Relaxed structures from a DFT study of Ag on Sc's site in ScAl7N8 (Cm)

They can include metastable forms and reference structures, such as a clean host or a free molecule. Learned potentials proposed many of the starting structures, and made any amorphous part.

A periodic cell (AgAl56N64Sc7, charge -2), relaxed in r2SCAN:
128
Lattice="-10.0372 -6.3218 -0.0035 10.0372 -6.3218 0.0035 0.0141 -6.3218 10.9645" pbc="T T T"
Al 0.021 -9.524 0.034
N 1.989 -9.481 0.015
Al -5.096 -6.322 0.023
N -3.063 -6.322 0.013
N 2.059 -6.322 0.001
Al 5.03 -6.321 0.035
N 6.938 -6.322 0.018
N 1.988 -3.163 0.014
Al 0.021 -3.12 0.034
Al -2.435 -11.076 0.925
Al 2.571 -11.08 0.942
Al -7.466 -7.885 0.939
Al -2.48 -7.918 0.934
Al 2.537 -7.894 0.946
Al 7.603 -7.89 0.929
Al -2.48 -4.726 0.934
Al 2.536 -4.749 0.947
N -0.627 -10.887 1.044
N -0.591 -7.983 0.979
N -5.556 -7.854 1.012
N 4.413 -7.804 0.999
N -5.557 -4.789 1.012
N 4.412 -4.839 0.999
N -0.591 -4.661 0.979
N -0.626 -1.756 1.043
Al 0.035 -11.061 2.716
Al -10.002 -7.905 2.713
Al 0.019 -7.928 2.738
Al 5.05 -7.881 2.747
Al 5.05 -4.762 2.747
Al 0.019 -4.716 2.738
N -3.089 -11.084 2.758
N 1.955 -11.05 2.76
N -8.082 -7.916 2.757
Al -4.965 -7.892 2.757
N -3.06 -7.892 2.767
N 1.932 -7.92 2.761
N 6.949 -7.881 2.761
Al -4.965 -4.751 2.756
N -3.061 -4.752 2.767
N 1.931 -4.723 2.761
N -5.625 -6.322 3.549
N 4.384 -6.322 3.549
Al 2.522 -12.643 3.632
Al -2.491 -9.496 3.635
N -0.612 -9.484 3.562
Al 7.546 -9.47 3.638
Al 2.5 -6.322 3.638
N -0.612 -3.159 3.562
Al -2.429 -12.644 3.65
N -0.514 -12.644 3.675
Al -7.45 -9.477 3.65
N -5.532 -9.486 3.669
Al 2.588 -9.488 3.654
N 4.506 -9.479 3.672
Al -2.419 -6.322 3.656
N -0.508 -6.322 3.663
Sc 0.013 -15.795 5.486
N -2.945 -12.644 5.481
Al 0.04 -12.644 5.507
N 1.999 -12.643 5.496
N -7.952 -9.48 5.476
Al -4.972 -9.48 5.508
N -3.021 -9.479 5.497
Sc 0.013 -9.493 5.486
N 2.086 -9.485 5.479
Al 5.066 -9.485 5.511
N 7.016 -9.487 5.501
Sc -5.005 -6.322 5.484
N -2.935 -6.322 5.481
Al 0.036 -6.322 5.519
N 1.996 -6.322 5.498
Sc 5.021 -6.322 5.479
Al -2.457 -14.211 6.424
Al 2.559 -14.238 6.43
Al -2.457 -11.076 6.424
Al 7.592 -11.082 6.444
Al -7.477 -11.046 6.425
Al 2.559 -11.049 6.43
Al -2.446 -7.884 6.44
Al 2.561 -7.919 6.429
N -0.577 -14.123 6.474
N -0.577 -11.164 6.474
N -5.591 -10.966 6.459
N 4.441 -10.972 6.471
N -5.597 -7.993 6.467
N 4.447 -8 6.462
N -0.564 -7.822 6.463
N -0.565 -4.821 6.463
N -3.066 -14.245 8.229
Al 0.028 -14.207 8.236
N 1.941 -14.21 8.238
N -8.084 -11.077 8.225
Al 0.028 -11.081 8.236
N 1.941 -11.078 8.238
Al -4.972 -11.039 8.218
N -3.066 -11.043 8.229
Al 5.054 -11.044 8.234
N 6.949 -11.043 8.242
Al -4.984 -7.921 8.23
N -3.088 -7.923 8.238
N 1.953 -7.889 8.228
Al 5.066 -7.926 8.221
Al 0.035 -7.857 8.264
Al 0.036 -4.787 8.265
N -0.685 -6.322 8.912
N -0.639 -12.644 9.02
N -5.644 -9.485 9.019
N 4.393 -9.481 9.022
Al -2.428 -15.81 9.14
N -0.515 -15.799 9.136
Al 2.509 -15.814 9.126
Al -7.434 -12.644 9.132
N -5.496 -12.644 9.087
Al -2.529 -12.644 9.129
Al 2.576 -12.644 9.142
N 4.485 -12.644 9.142
Al -2.428 -9.477 9.14
N -0.514 -9.489 9.136
Al 2.509 -9.474 9.126
Al 7.548 -12.644 9.151
Ag -9.819 -12.642 10.926
N -2.95 -15.808 10.953
Sc 5.029 -15.784 10.961
N -7.604 -12.644 10.954
Sc -0.003 -12.644 10.952
N -2.95 -9.479 10.953
Sc 5.029 -9.504 10.961

A periodic cell (AgAl56N64Sc7, atomic moments summing to 1.5 μB), relaxed in r2SCAN:
128
Lattice="-10.0372 -6.3218 -0.0035 10.0372 -6.3218 0.0035 0.0141 -6.3218 10.9645" pbc="T T T"
N -2.95 -9.489 0.003
Al 0.039 -9.496 0.028
N 1.985 -9.483 0.021
N -7.873 -6.319 0.002
Al -4.981 -6.321 0.029
N -3.026 -6.318 0.021
Sc -0.018 -6.315 0.007
N 2.055 -6.318 0.001
Al 5.031 -6.316 0.025
N 6.976 -6.313 0.011
N 1.987 -3.154 0.012
Al -2.463 -7.921 0.946
Al 2.543 -7.884 0.947
Al 7.55 -7.887 0.937
Al 2.545 -4.752 0.944
Al -2.466 -4.712 0.941
Al -2.465 -11.063 0.952
Al 2.545 -11.058 0.967
N -0.579 -7.999 0.988
Al -7.486 -7.902 0.955
N -5.6 -7.806 0.989
N 4.426 -7.806 0.989
N -5.602 -4.835 0.988
N 4.426 -4.828 0.991
N -0.581 -4.617 0.979
N -0.6 -1.704 1.024
N -0.596 -10.912 1.074
Al -4.993 -11.079 2.748
Al 5.044 -7.876 2.749
Al -4.983 -4.757 2.749
Al 0.03 -4.705 2.742
Al 0.047 -14.204 2.764
N -3.089 -11.078 2.763
Al 0.044 -11.045 2.781
N 1.95 -11.044 2.774
N -8.09 -7.908 2.759
Al -4.983 -7.882 2.752
N -3.076 -7.886 2.756
Al 0.03 -7.921 2.753
N 1.939 -7.915 2.759
N 6.952 -7.877 2.756
N -3.074 -4.75 2.752
N 1.938 -4.719 2.755
N -5.636 -6.318 3.548
N 4.384 -6.318 3.546
N -0.627 -3.136 3.53
Al -2.509 -9.483 3.645
N -0.626 -9.474 3.563
Al 7.525 -9.472 3.638
Al 2.503 -6.317 3.641
Al -2.439 -12.638 3.662
N -0.52 -12.635 3.687
Al 2.52 -12.639 3.65
Al -7.455 -9.479 3.659
N -5.541 -9.479 3.663
Al 2.59 -9.475 3.664
N 4.506 -9.479 3.664
Al -2.434 -6.318 3.657
N -0.517 -6.309 3.651
N -2.951 -12.647 5.484
Al 0.039 -12.647 5.527
N 1.993 -12.645 5.505
N -7.97 -9.482 5.478
Al -4.981 -9.484 5.512
N -3.032 -9.489 5.499
Sc 0.01 -9.496 5.484
N 2.083 -9.485 5.483
Al 5.063 -9.482 5.514
N 7.016 -9.481 5.498
Sc 10.032 -9.478 5.475
Sc -5.011 -6.325 5.483
N -2.941 -6.323 5.482
Al 0.037 -6.325 5.505
N 1.992 -6.322 5.497
Sc 5.015 -6.32 5.48
Al -2.461 -14.21 6.431
Al 2.556 -14.241 6.432
Al -2.465 -11.081 6.431
Al 7.582 -11.077 6.431
Al -7.483 -11.048 6.423
Al 2.565 -11.049 6.43
Al -2.454 -7.894 6.425
Al 2.565 -7.918 6.423
N -0.572 -7.825 6.444
N -0.577 -14.136 6.48
N -0.582 -11.165 6.48
N -5.599 -10.971 6.472
N 4.447 -10.97 6.472
N -5.6 -7.998 6.469
N 4.449 -7.995 6.474
N -0.572 -4.828 6.458
Al -4.976 -14.247 8.231
N -3.069 -14.243 8.243
Al 0.037 -14.215 8.239
N 1.945 -14.215 8.243
N -8.087 -11.081 8.234
N -3.075 -11.054 8.242
Al 0.039 -11.088 8.232
N 1.949 -11.079 8.24
N 6.964 -11.051 8.24
Al -4.982 -11.046 8.231
Al 5.059 -11.048 8.232
Al -4.985 -7.925 8.228
N -3.083 -7.925 8.232
Al 0.048 -7.897 8.212
N 1.956 -7.896 8.23
Al 0.043 -4.771 8.229
N -0.642 -6.353 8.905
N -0.617 -12.649 9.035
N -5.642 -9.486 9.029
N 4.405 -9.486 9.031
Al -2.427 -15.813 9.142
N -0.51 -15.816 9.149
Al 2.513 -15.81 9.127
Al -7.454 -12.651 9.116
Al 7.539 -12.654 9.123
N -5.531 -12.647 9.148
Al -2.502 -12.647 9.126
Al 2.584 -12.646 9.141
N 4.498 -12.646 9.142
Al -2.432 -9.482 9.134
N -0.514 -9.488 9.132
Al 2.524 -9.484 9.12
Ag 0.012 -18.914 10.905
Sc 5.021 -15.8 10.964
N -2.943 -9.468 10.961
Al 0.062 -9.463 10.96
Sc 5.031 -9.483 10.964

A periodic cell (AgAl56N64Sc7, charge +2, atomic moments summing to 1.5 μB), relaxed in r2SCAN:
128
Lattice="-10.0372 -6.3218 -0.0035 10.0372 -6.3218 0.0035 0.0141 -6.3218 10.9645" pbc="T T T"
Sc -5.026 -9.472 -0.002
N -2.948 -9.49 -0.001
N 1.996 -9.476 0.013
N -7.988 -6.322 0.008
Al -4.975 -6.322 0.027
N -3.032 -6.323 0.018
Sc 0.001 -6.322 0.003
Al 5.034 -6.321 0.024
N 7.03 -6.322 0.016
Sc -5.029 -3.169 -0.001
N -2.95 -3.155 -0.001
N 1.995 -3.168 0.013
Al -2.504 -11.05 0.95
Al -2.462 -7.92 0.944
Al -2.464 -4.724 0.944
Al 2.532 -11.036 0.973
N -0.58 -10.899 1.029
N -0.577 -8.007 0.985
Al -7.506 -7.93 0.969
Al 2.562 -7.878 0.951
Al 7.532 -7.916 0.953
N -5.631 -7.794 0.982
N 4.45 -7.81 0.988
N -5.63 -4.85 0.981
Al 2.563 -4.765 0.951
N 4.45 -4.832 0.986
N -0.579 -4.637 0.985
N -0.58 -1.745 1.028
N -3.08 -7.889 2.746
Al 0.046 -7.921 2.746
N -3.08 -4.755 2.747
Al 0.045 -4.722 2.745
Al -4.987 -11.083 2.751
N -3.075 -11.083 2.755
Al 0.063 -11.062 2.797
N 1.95 -11.048 2.768
Al -9.975 -7.903 2.793
N -8.088 -7.918 2.764
Al -4.99 -7.88 2.751
N 1.949 -7.917 2.757
Al 5.05 -7.881 2.755
N 6.963 -7.882 2.758
Al -4.99 -4.763 2.75
N 1.949 -4.727 2.757
N -0.629 -9.492 3.524
N -5.639 -6.321 3.546
N 4.397 -6.321 3.547
N -0.629 -3.152 3.524
Al -2.518 -9.484 3.635
Al 7.519 -9.482 3.639
Al 2.515 -6.322 3.645
Al -2.437 -12.643 3.665
N -0.515 -12.644 3.669
Al 2.525 -12.644 3.653
Al -7.448 -9.492 3.666
N -5.532 -9.482 3.658
Al 2.589 -9.473 3.67
N 4.505 -9.482 3.661
Al -2.437 -6.322 3.656
N -0.514 -6.322 3.659
N -2.941 -12.644 5.483
Al 0.05 -12.644 5.522
N 2 -12.644 5.5
Sc 5.023 -12.643 5.484
N -7.974 -9.483 5.481
Al -4.97 -9.482 5.508
N -3.013 -9.483 5.494
Sc -0.011 -9.477 5.475
N 2.063 -9.483 5.484
Al 5.067 -9.483 5.512
N 7.024 -9.482 5.498
N -2.941 -6.322 5.48
Al 0.052 -6.322 5.511
N 1.998 -6.322 5.5
Sc 5.023 -6.321 5.484
Sc -0.01 -3.167 5.475
Al -2.456 -14.207 6.428
Al 2.564 -14.24 6.428
Al -2.456 -11.08 6.428
Al 7.576 -11.078 6.428
Al -7.47 -11.046 6.416
Al 2.563 -11.047 6.428
Al -2.462 -7.887 6.424
Al 2.567 -7.919 6.419
N -0.568 -14.136 6.47
N -0.567 -11.152 6.469
N -5.59 -10.968 6.47
N 4.448 -10.966 6.471
N -5.589 -7.998 6.468
N 4.447 -7.997 6.473
N -0.574 -7.801 6.487
N -0.574 -4.843 6.488
N -3.071 -14.237 8.242
Al 0.049 -14.196 8.226
N 1.955 -14.21 8.24
N -8.077 -11.071 8.238
N -3.072 -11.051 8.241
Al 0.049 -11.092 8.225
N 1.955 -11.078 8.24
Al -9.963 -11.032 8.22
Al -4.979 -11.041 8.227
Al 5.057 -11.043 8.228
N 6.97 -11.048 8.24
Al -4.98 -7.923 8.224
N -3.067 -7.918 8.236
Al 0.074 -7.934 8.223
N 1.96 -7.895 8.241
Al 5.059 -7.925 8.23
N -0.622 -6.322 8.938
N -0.61 -12.644 9.034
N -5.626 -9.48 9.03
N 4.411 -9.485 9.034
Al -2.428 -15.802 9.134
N -0.507 -15.799 9.143
Al 2.535 -15.796 9.119
Al -7.456 -12.644 9.093
Al -2.495 -12.644 9.121
Al 2.597 -12.644 9.136
N 4.521 -12.644 9.145
Al 7.493 -12.644 9.116
Al -2.429 -9.485 9.135
N -0.507 -9.49 9.143
Al 2.535 -9.492 9.119
N -5.547 -12.644 9.16
Al 0.081 -15.771 10.954
N 2.09 -12.643 10.962
Ag 10.005 -12.644 10.96
Al 0.081 -9.517 10.954

A periodic cell (AgAl56N64Sc7, charge -1, atomic moments summing to 0.8 μB), relaxed in r2SCAN:
128
Lattice="-10.0372 -6.3218 -0.0035 10.0372 -6.3218 0.0035 0.0141 -6.3218 10.9645" pbc="T T T"
N -2.951 -9.495 -0.001
Al 0.036 -9.524 0.032
N 1.991 -9.488 0.02
Al -5.023 -6.319 0.024
N -3.037 -6.323 0.019
Sc -0.031 -6.319 0.005
N 2.046 -6.319 0.003
Al 5.018 -6.318 0.032
N 6.936 -6.318 0.017
Al 0.028 -3.123 0.011
N 1.981 -3.147 0.017
Al -2.46 -11.081 0.94
Al 2.585 -11.081 0.949
Al -7.453 -7.873 0.937
Al -2.47 -7.926 0.942
Al 2.534 -7.89 0.949
Al 7.545 -7.886 0.934
Al -2.478 -4.718 0.939
Al 2.532 -4.745 0.946
N -0.581 -8.009 0.984
N -5.557 -7.832 1.001
N 4.413 -7.804 0.999
N -5.553 -4.806 1.006
N 4.41 -4.832 0.996
N -0.588 -4.624 0.979
N -0.648 -1.708 1.03
N -0.618 -10.932 1.058
Al -9.999 -7.888 2.739
N -8.09 -7.909 2.748
Al 0.026 -7.929 2.747
Al 0.023 -4.709 2.74
N -3.093 -11.085 2.762
Al 0.046 -11.058 2.753
N 1.956 -11.05 2.762
Al -4.968 -7.889 2.756
N -3.063 -7.893 2.763
N 1.934 -7.92 2.763
Al 5.04 -7.879 2.752
N 6.942 -7.88 2.764
Al -4.967 -4.753 2.758
N -3.063 -4.75 2.764
Al 5.041 -4.76 2.75
N 1.931 -4.719 2.76
N -5.628 -6.322 3.549
N -0.621 -3.143 3.541
Al 2.524 -12.642 3.638
Al -2.5 -9.495 3.64
N -0.618 -9.486 3.56
Al 7.533 -9.47 3.641
Al 2.498 -6.319 3.64
N 4.38 -6.319 3.551
Al -2.437 -12.643 3.66
N -0.518 -12.64 3.684
Al -7.455 -9.475 3.652
N -5.538 -9.482 3.666
Al 2.587 -9.486 3.66
N 4.504 -9.48 3.672
Al -2.426 -6.322 3.655
N -0.512 -6.317 3.655
N -2.946 -12.648 5.487
Al 0.042 -12.648 5.521
N 1.997 -12.645 5.498
N -7.966 -9.48 5.476
Al -4.978 -9.483 5.51
N -3.026 -9.486 5.498
Sc 0.009 -9.496 5.487
N 2.082 -9.489 5.483
Al 5.065 -9.488 5.514
N 7.019 -9.488 5.503
Sc 10.036 -9.483 5.485
Sc -5.009 -6.325 5.485
N -2.938 -6.326 5.479
Al 0.038 -6.327 5.512
N 1.993 -6.325 5.498
Sc 5.019 -6.323 5.481
Al -2.457 -14.215 6.431
Al 2.554 -14.24 6.433
Al -2.459 -11.079 6.43
Al 2.561 -11.052 6.434
Al 7.584 -11.086 6.442
Al -7.481 -11.048 6.424
Al -2.454 -7.89 6.435
Al 2.563 -7.921 6.429
N -0.574 -14.135 6.48
N -0.578 -11.166 6.48
N -5.595 -10.969 6.463
N 4.443 -10.973 6.473
N -5.602 -7.997 6.467
N 4.449 -8.001 6.467
N -0.571 -7.822 6.457
N -0.571 -4.835 6.469
N -3.061 -14.25 8.239
Al 0.035 -14.217 8.243
N 1.943 -14.218 8.245
N -8.084 -11.085 8.228
Al 0.034 -11.086 8.239
N 1.944 -11.075 8.243
Al 5.056 -11.05 8.235
N 6.957 -11.053 8.246
Al -4.971 -11.044 8.221
N -3.065 -11.048 8.237
Al -4.987 -7.924 8.228
N -3.088 -7.926 8.237
Al 0.042 -7.874 8.24
N 1.956 -7.889 8.231
Al 5.07 -7.929 8.226
Al 0.041 -4.794 8.253
N -0.667 -6.348 8.939
N -0.624 -12.651 9.031
N -5.643 -9.489 9.02
N 4.4 -9.485 9.028
Al -2.423 -15.819 9.144
N -0.508 -15.819 9.147
Al 2.512 -15.82 9.126
Al 7.542 -12.655 9.147
Al -7.42 -12.646 9.131
N -5.49 -12.648 9.108
Al -2.513 -12.648 9.129
Al 2.572 -12.646 9.142
N 4.483 -12.647 9.143
Al -2.43 -9.479 9.139
N -0.515 -9.487 9.135
Al 2.516 -9.473 9.126
N -7.686 -12.63 10.949
Sc 5.021 -15.788 10.96
Ag -9.878 -12.653 10.955
N -2.952 -9.476 10.957
Sc 5.036 -9.497 10.964

A periodic cell (AgAl56N64Sc7, charge +1, atomic moments summing to 2.3 μB), relaxed in r2SCAN:
128
Lattice="-10.0372 -6.3218 -0.0035 10.0372 -6.3218 0.0035 0.0141 -6.3218 10.9645" pbc="T T T"
N -2.953 -9.489 -0.002
Al 0.057 -9.472 0
N 1.991 -9.487 0.015
N -7.873 -6.322 0.003
Al -4.967 -6.322 0.029
N -3.016 -6.322 0.017
Sc -0.016 -6.322 0.002
N 2.058 -6.321 0.002
Al 5.019 -6.321 0.029
N 6.973 -6.322 0.016
N -2.953 -3.155 -0.001
Al 0.057 -3.172 -0.001
N 1.991 -3.157 0.015
Al -2.505 -11.064 0.939
Al -2.464 -7.923 0.946
Al 7.532 -7.902 0.943
Al -2.465 -4.721 0.946
Al 2.565 -11.05 0.966
N -0.605 -10.921 1.02
N -0.577 -8.013 0.985
Al -7.472 -7.915 0.963
Al 2.549 -7.885 0.95
N -5.596 -7.804 0.987
N 4.43 -7.811 0.992
N -5.595 -4.839 0.987
Al 2.549 -4.758 0.95
N 4.43 -4.831 0.991
N -0.578 -4.63 0.985
N -0.605 -1.723 1.019
Al 0.037 -7.924 2.748
Al 0.036 -4.719 2.748
N -3.083 -11.083 2.754
Al 0.056 -11.064 2.776
N 1.949 -11.052 2.761
Al -9.981 -7.902 2.772
N -8.088 -7.914 2.758
Al -4.98 -7.883 2.753
N -3.073 -7.891 2.755
N 1.941 -7.92 2.76
Al 5.043 -7.882 2.753
N 6.954 -7.883 2.758
Al -4.98 -4.76 2.752
N -3.073 -4.754 2.755
Al 5.043 -4.761 2.752
N 1.941 -4.724 2.76
N -0.626 -9.496 3.531
N -5.633 -6.322 3.546
N 4.389 -6.322 3.549
N -0.626 -3.147 3.531
Al 2.528 -12.644 3.65
Al -2.515 -9.488 3.637
Al 7.523 -9.478 3.64
Al 2.507 -6.322 3.645
Al -2.439 -12.644 3.66
N -0.516 -12.644 3.667
Al -7.449 -9.486 3.662
N -5.534 -9.482 3.663
Al 2.589 -9.48 3.666
N 4.504 -9.483 3.667
Al -2.433 -6.322 3.656
N -0.514 -6.322 3.663
N -2.942 -12.644 5.481
Al 0.046 -12.644 5.517
N 1.997 -12.644 5.499
Sc 5.021 -12.644 5.488
N -7.977 -9.485 5.479
Al -4.972 -9.484 5.511
N -3.016 -9.481 5.497
Sc -0.01 -9.478 5.479
N 2.061 -9.48 5.482
Al 5.065 -9.482 5.514
N 7.021 -9.484 5.5
Sc 10.028 -9.487 5.483
N -2.943 -6.322 5.48
Al 0.044 -6.322 5.516
N 1.991 -6.322 5.502
Sc 5.022 -6.322 5.481
Al -2.457 -14.209 6.426
Al 2.559 -14.241 6.426
Al -2.457 -11.078 6.426
Al 7.573 -11.081 6.434
Al -7.474 -11.047 6.421
Al 2.559 -11.045 6.426
Al -2.465 -7.885 6.43
Al 2.564 -7.918 6.424
N -0.571 -14.133 6.47
N -0.57 -11.153 6.469
N -5.593 -10.97 6.47
N 4.442 -10.966 6.471
N -5.595 -7.999 6.467
N 4.445 -7.995 6.473
N -0.577 -7.803 6.489
N -0.577 -4.841 6.489
Al -4.971 -14.246 8.226
N -3.065 -14.238 8.238
Al 0.046 -14.202 8.228
N 1.952 -14.213 8.24
Al -9.973 -11.051 8.231
N -8.081 -11.079 8.24
N -3.065 -11.05 8.238
Al 0.046 -11.085 8.227
N 1.952 -11.075 8.239
Al -4.971 -11.041 8.226
Al 5.051 -11.044 8.229
N 6.961 -11.048 8.243
Al -4.986 -7.922 8.226
N -3.076 -7.919 8.24
Al 0.063 -7.915 8.234
N 1.956 -7.888 8.243
N -0.61 -12.644 9.029
N -5.631 -9.484 9.026
N 4.406 -9.482 9.03
N -0.649 -6.322 8.961
Al -2.432 -15.804 9.138
N -0.51 -15.803 9.143
Al 2.53 -15.802 9.122
Al -7.429 -12.644 9.109
N -5.52 -12.644 9.147
Al -2.495 -12.644 9.122
Al 2.584 -12.644 9.14
N 4.502 -12.644 9.144
Al 7.486 -12.644 9.134
Al -2.432 -9.484 9.138
N -0.51 -9.485 9.143
Al 2.53 -9.486 9.122
Ag -9.99 -12.644 10.947
Sc 5.024 -15.802 10.962
Sc 5.025 -9.484 10.962

A periodic cell (AgAl28N32Sc3, charge +2, net moment 2 μB), relaxed in HSE06:
64
Lattice="-5.0116 6.3218 5.4805 5.0116 6.3218 -5.4805 -5.0257 6.3218 -5.484" pbc="T T T"
Al 0.052 11.066 -8.159
N -0.628 9.5 -7.425
Al -2.51 9.496 -7.338
Al -2.453 12.643 -7.305
N -0.529 12.643 -7.289
Al -2.511 15.79 -7.339
N -2.97 6.321 -5.473
Al 0.026 6.322 -5.462
N 1.993 6.321 -5.469
Ag 4.993 6.322 -5.481
Al -4.95 9.526 -5.502
N -3.021 9.492 -5.475
Sc -0.024 9.485 -5.485
N 2.051 9.468 -5.479
N -2.968 12.644 -5.485
Al -4.951 15.761 -5.503
N -3.021 15.795 -5.476
N -0.612 7.803 -4.512
Al -2.484 7.944 -4.503
Al 2.508 7.911 -4.54
N -5.589 8.064 -4.461
N -5.602 10.957 -4.501
Al -2.472 11.093 -4.534
N -0.585 11.153 -4.48
Al -2.472 14.195 -4.534
N -5.602 14.331 -4.501
N -5.59 17.221 -4.461
N -3.073 4.727 -2.712
Al 0.02 4.777 -2.742
N 1.937 4.76 -2.739
Al -4.959 7.899 -2.678
N -3.072 7.915 -2.712
Al 0.02 7.866 -2.741
N 1.937 7.882 -2.739
Al -4.994 11.032 -2.741
Al 0.061 11.022 -2.745
N -3.083 11.051 -2.721
N -3.083 14.235 -2.721
Al -4.995 14.254 -2.74
N -0.633 12.643 -2.028
N -0.617 6.321 -1.924
N -5.64 9.465 -1.944
Al -7.464 12.644 -1.894
Al -2.438 3.154 -1.819
N -0.518 3.174 -1.83
Al -2.497 6.321 -1.829
Al -2.439 9.488 -1.819
N -0.519 9.469 -1.831
N -5.558 12.643 -1.821
Al -2.564 12.643 -1.846
Al -4.971 6.321 0.046
N -3.02 6.321 0.023
Sc -0.008 6.322 0.006
Sc -5.037 9.48 -0.005
N -2.962 9.496 0.002
Al -2.462 4.717 0.936
Al -2.462 7.926 0.936
Al -2.503 11.054 0.94
N -5.596 7.811 1
Al -7.495 11.021 0.978
N -5.624 11.162 0.968
Al -4.951 7.942 2.736
N -3.064 4.745 2.756
N -3.065 7.898 2.756

A periodic cell (AgAl28N32Sc3, charge +1, net moment 3 μB), relaxed in HSE06:
64
Lattice="-5.0116 6.3218 5.4805 5.0116 6.3218 -5.4805 -5.0257 6.3218 -5.484" pbc="T T T"
Al 0.04 11.067 -8.185
N -0.629 9.499 -7.424
Al -2.512 9.492 -7.335
Al -2.452 12.643 -7.304
N -0.529 12.643 -7.287
Al -2.512 15.794 -7.335
Al 0.005 6.321 -5.461
N 1.948 6.321 -5.468
Al -4.962 9.494 -5.487
N -3.024 9.488 -5.471
Sc -0.019 9.489 -5.485
N 2.048 9.474 -5.482
N -2.967 12.643 -5.481
Al -4.962 15.792 -5.487
N -3.024 15.799 -5.471
N -0.591 7.818 -4.502
Al -2.467 7.917 -4.52
Al 2.505 7.9 -4.543
N -5.629 8.044 -4.466
N -5.6 10.956 -4.508
Al -2.47 11.087 -4.531
N -0.583 11.154 -4.478
Al -2.47 14.2 -4.531
N -5.6 14.331 -4.508
N -5.628 17.243 -4.466
N -3.077 4.727 -2.722
Al 0.023 4.77 -2.736
N 1.931 4.76 -2.726
Al -4.971 7.898 -2.705
N -3.076 7.916 -2.722
Al 0.024 7.873 -2.736
N 1.932 7.883 -2.726
Al -4.994 11.03 -2.744
N -3.086 11.048 -2.723
Al 0.052 11.045 -2.73
N -3.086 14.239 -2.723
Al -4.993 14.256 -2.744
N -0.657 12.643 -2.004
N -0.624 6.322 -1.925
N -5.641 9.465 -1.944
Al -7.447 12.644 -1.872
Al -2.44 3.157 -1.822
N -0.521 3.168 -1.825
Al -2.505 6.322 -1.84
Al -2.441 9.486 -1.822
N -0.521 9.476 -1.825
N -5.539 12.643 -1.84
Al -2.564 12.643 -1.831
Al -4.974 6.322 0.045
N -3.021 6.322 0.019
Sc -0.007 6.322 0.004
Sc -5.031 9.476 -0.006
N -2.964 9.491 -0.002
Ag -9.998 12.643 -0.016
N -7.873 12.643 -0.006
Al -2.46 4.717 0.937
Al -2.46 7.926 0.937
Al -2.506 11.064 0.938
N -5.595 7.811 1.002
Al -7.479 11.048 0.961
N -5.602 11.147 0.978
N -3.066 4.749 2.754
Al -4.96 7.92 2.75
N -3.066 7.894 2.754

A periodic cell (AgAl28N32Sc3, net moment 2 μB), relaxed in HSE06:
64
Lattice="-5.0116 6.3218 5.4805 5.0116 6.3218 -5.4805 -5.0257 6.3218 -5.484" pbc="T T T"
Al 0.038 11.07 -8.188
N -0.636 9.494 -7.428
Al -2.522 9.485 -7.33
Al -2.446 12.644 -7.299
N -0.53 12.647 -7.286
N -2.861 6.322 -5.471
Al 0.018 6.322 -5.456
N 1.959 6.326 -5.477
Al -4.983 9.474 -5.461
N -3.039 9.478 -5.47
Sc -0.005 9.465 -5.496
N 2.065 9.47 -5.481
Sc -5.031 12.646 -5.475
N -2.967 12.642 -5.478
Al -4.977 15.811 -5.486
N -3.038 15.807 -5.467
N -0.593 7.809 -4.493
Al -2.475 7.911 -4.514
Al 2.551 7.897 -4.535
N -5.607 10.967 -4.502
Al -2.468 11.076 -4.538
N -0.582 11.124 -4.527
Al -2.469 14.206 -4.535
N -5.605 14.334 -4.505
N -5.615 17.262 -4.453
N -5.608 8.038 -4.418
Al 0.029 11.07 -2.754
N -3.074 4.728 -2.711
Al 0.027 4.759 -2.728
N 1.938 4.76 -2.726
Al -4.975 7.914 -2.699
N -3.071 7.915 -2.707
Al 0.028 7.876 -2.732
N 1.937 7.883 -2.721
Al -4.999 11.039 -2.737
N -3.095 11.039 -2.731
N -3.091 14.24 -2.728
Al -4.997 14.251 -2.741
N -0.657 12.618 -2.063
N -0.618 6.317 -1.922
N -5.643 9.486 -1.92
Al -7.475 12.64 -1.854
Al -2.512 12.636 -1.854
Al -2.433 3.149 -1.823
N -0.517 3.152 -1.825
Al -2.5 6.322 -1.831
Al -7.526 9.48 -1.846
Al -2.434 9.492 -1.824
N -0.52 9.479 -1.834
N -5.556 12.647 -1.83
Al -4.986 6.318 0.039
N -3.028 6.322 0.022
Sc -5.016 9.493 0.001
N -2.946 9.495 0.001
Al -2.465 4.717 0.941
Al -2.464 7.925 0.942
Al -2.481 11.076 0.934
N -5.596 7.826 0.968
Al -7.486 11.054 0.964
N -5.604 11.155 0.99
N -3.073 4.745 2.749
Al -4.986 7.872 2.738
N -3.076 7.892 2.752
Ag -5.007 6.362 5.413
